Relaxed structures: Zn(0001) on HfSiO4(101) (zircon structure)

The metal film is strained to fit the substrate, and the learned potential PET-MAD placed it. DFT then relaxed the substrate's upper half and the film's two nearest planes, with the rest of the film rigid.

The substrate's slab alone (12 Hf, 48 O and 12 Si atoms), relaxed in r2SCAN+rVV10:
72
Lattice="5.5184 0 0 0.684 15.8336 0 0 0 28.0134" pbc="T T F"
O 4.933 0.012 5.5
O 1.772 3.197 5.501
O 3.321 5.29 5.5
O 5.679 8.475 5.501
O 1.71 10.568 5.5
O 4.067 13.753 5.501
Hf 0.787 1.461 5.626
Hf 4.694 6.739 5.626
Hf 3.083 12.017 5.626
O 4.683 2.662 5.895
O 3.071 7.94 5.895
O 1.46 13.218 5.895
Si 2.073 4.594 6.246
Si 0.461 9.872 6.246
Si 4.369 15.15 6.246
O 2.343 0.309 6.289
O 0.731 5.587 6.289
O 4.638 10.865 6.289
Si 4.738 2.62 7.476
Si 3.127 7.898 7.476
Si 1.516 13.176 7.476
O 0.556 1.631 7.64
O 4.463 6.909 7.64
O 2.851 12.187 7.64
O 2.191 4.507 7.919
O 0.579 9.785 7.919
O 4.486 15.063 7.919
O 3.47 2.039 8.279
O 4.924 4.003 8.279
O 1.858 7.317 8.279
O 3.313 9.281 8.279
O 5.765 12.595 8.279
O 1.701 14.559 8.279
Hf 2.064 0.515 8.593
Hf 0.452 5.793 8.593
Hf 4.359 11.071 8.593
Hf 3.125 3.814 9.654
Hf 1.514 9.092 9.654
Hf 5.421 14.37 9.654
O 0.3 0.299 9.977
O 1.755 2.265 9.977
O 4.207 5.577 9.977
O 5.662 7.543 9.977
O 2.595 10.855 9.977
O 4.05 12.821 9.977
O 1.421 5.075 10.364
O 5.328 10.353 10.364
O 3.717 15.631 10.364
O 4.656 2.681 10.62
O 3.045 7.959 10.62
O 1.433 13.237 10.62
Si 0.475 1.691 10.771
Si 4.382 6.969 10.771
Si 2.771 12.246 10.771
O 2.875 3.999 11.986
Si 1.54 4.987 12.047
O 1.264 9.277 11.986
Si 5.446 10.265 12.047
O 5.171 14.554 11.986
Si 3.835 15.543 12.047
O 0.538 1.644 12.353
O 4.445 6.921 12.353
O 2.834 12.199 12.353
Hf 4.435 2.844 12.629
Hf 2.824 8.122 12.629
Hf 1.212 13.4 12.629
O 3.449 1.109 12.782
O 0.287 4.293 12.782
O 1.838 6.387 12.782
O 4.194 9.571 12.782
O 5.745 11.665 12.782
O 2.583 14.849 12.782

The strained film alone (56 Zn atoms), relaxed in r2SCAN+rVV10:
56
Lattice="5.5184 0 0 0.684 15.8336 0 0 0 28.0134" pbc="T T F"
Zn 2.219 0.652 15.217
Zn 4.978 0.652 15.217
Zn 0.74 2.914 15.217
Zn 3.499 2.914 15.217
Zn 2.02 5.176 15.217
Zn 4.779 5.176 15.217
Zn 0.541 7.438 15.217
Zn 3.3 7.438 15.217
Zn 1.821 9.7 15.217
Zn 4.58 9.7 15.217
Zn 3.101 11.962 15.217
Zn 5.861 11.962 15.217
Zn 1.622 14.224 15.217
Zn 4.382 14.224 15.217
Zn 0.774 1.423 17.533
Zn 3.534 1.423 17.533
Zn 2.055 3.685 17.533
Zn 4.814 3.685 17.533
Zn 0.576 5.947 17.533
Zn 3.335 5.947 17.533
Zn 1.856 8.209 17.533
Zn 4.615 8.209 17.533
Zn 3.136 10.47 17.533
Zn 5.895 10.47 17.533
Zn 1.657 12.732 17.533
Zn 4.416 12.732 17.533
Zn 2.937 14.994 17.533
Zn 5.696 14.994 17.533
Zn 2.208 0.661 19.801
Zn 4.967 0.661 19.801
Zn 0.729 2.923 19.801
Zn 3.488 2.923 19.801
Zn 2.009 5.185 19.801
Zn 4.769 5.185 19.801
Zn 0.53 7.447 19.801
Zn 3.29 7.447 19.801
Zn 1.811 9.709 19.801
Zn 4.57 9.709 19.801
Zn 3.091 11.97 19.801
Zn 5.85 11.97 19.801
Zn 1.612 14.232 19.801
Zn 4.371 14.232 19.801
Zn 0.795 1.415 22.171
Zn 3.555 1.415 22.171
Zn 2.076 3.677 22.171
Zn 4.835 3.677 22.171
Zn 0.597 5.939 22.171
Zn 3.356 5.939 22.171
Zn 1.877 8.201 22.171
Zn 4.636 8.201 22.171
Zn 3.157 10.463 22.171
Zn 5.916 10.463 22.171
Zn 1.678 12.725 22.171
Zn 4.437 12.725 22.171
Zn 2.958 14.986 22.171
Zn 5.717 14.986 22.171
